Relaxed surfaces of Al (Fm-3m)

Miller indices refer to the conventional cell with roughly a = 4.0 Å. A slab's termination, or an adsorbate's site, needn't be the most stable one. Unless it was free, the lattice is the bulk crystal's, which may come from another functional.

A (110) slab (Al6), relaxed in r2SCAN:
6
Lattice="2.8233 0 0 0 3.9928 0 0 0 20.9783" pbc="T T F"
Al 0 0 7.095
Al 1.412 1.996 8.352
Al 0 0 9.83
Al 1.412 1.996 11.148
Al 0 0 12.626
Al 1.412 1.996 13.883

A (110) slab with Cl added as an adsorbate (Al24Cl), relaxed in r2SCAN with the first 12 atoms held:
25
Lattice="5.6466 3.9928 0 -5.6466 3.9928 0 0 0 20.9783" pbc="T T F"
Al 0 0 5.845
Al -2.823 3.993 5.845
Al 0 3.993 5.845
Al 2.823 3.993 5.845
Al -1.412 1.996 7.102
Al 1.412 1.996 7.102
Al -1.412 5.989 7.102
Al 1.412 5.989 7.102
Al 0 0 8.58
Al -2.823 3.993 8.58
Al 0 3.993 8.58
Al 2.823 3.993 8.58
Al -1.416 1.997 9.913
Al 1.412 1.996 9.938
Al -1.407 5.99 9.913
Al 1.412 5.99 9.93
Al 0.02 0.053 11.435
Al 0.019 3.943 11.432
Al 2.805 3.943 11.432
Al -2.843 4.046 11.435
Al -1.463 1.998 12.627
Al -1.36 5.991 12.627
Al 1.412 5.989 12.65
Al 1.412 2 12.899
Cl 1.412 2.026 15.045

A (110) slab with Cl added as an adsorbate (Al24Cl), relaxed in r2SCAN with the first 12 atoms held:
25
Lattice="5.6466 3.9928 0 -5.6466 3.9928 0 0 0 20.9783" pbc="T T F"
Al 0 0 5.845
Al -2.823 3.993 5.845
Al 0 3.993 5.845
Al 2.823 3.993 5.845
Al -1.412 1.996 7.102
Al 1.412 1.996 7.102
Al -1.412 5.989 7.102
Al 1.412 5.989 7.102
Al 0 0 8.58
Al -2.823 3.993 8.58
Al 0 3.993 8.58
Al 2.823 3.993 8.58
Al -1.417 1.996 9.945
Al 1.417 1.996 9.945
Al -1.416 5.989 9.915
Al 1.416 5.989 9.915
Al 0 4.042 11.406
Al 0 7.936 11.406
Al -2.823 3.993 11.458
Al 2.823 3.993 11.458
Al -1.394 1.996 12.677
Al 1.394 1.996 12.677
Al -1.409 5.989 12.751
Al 1.409 5.989 12.751
Cl 0 5.989 14.717
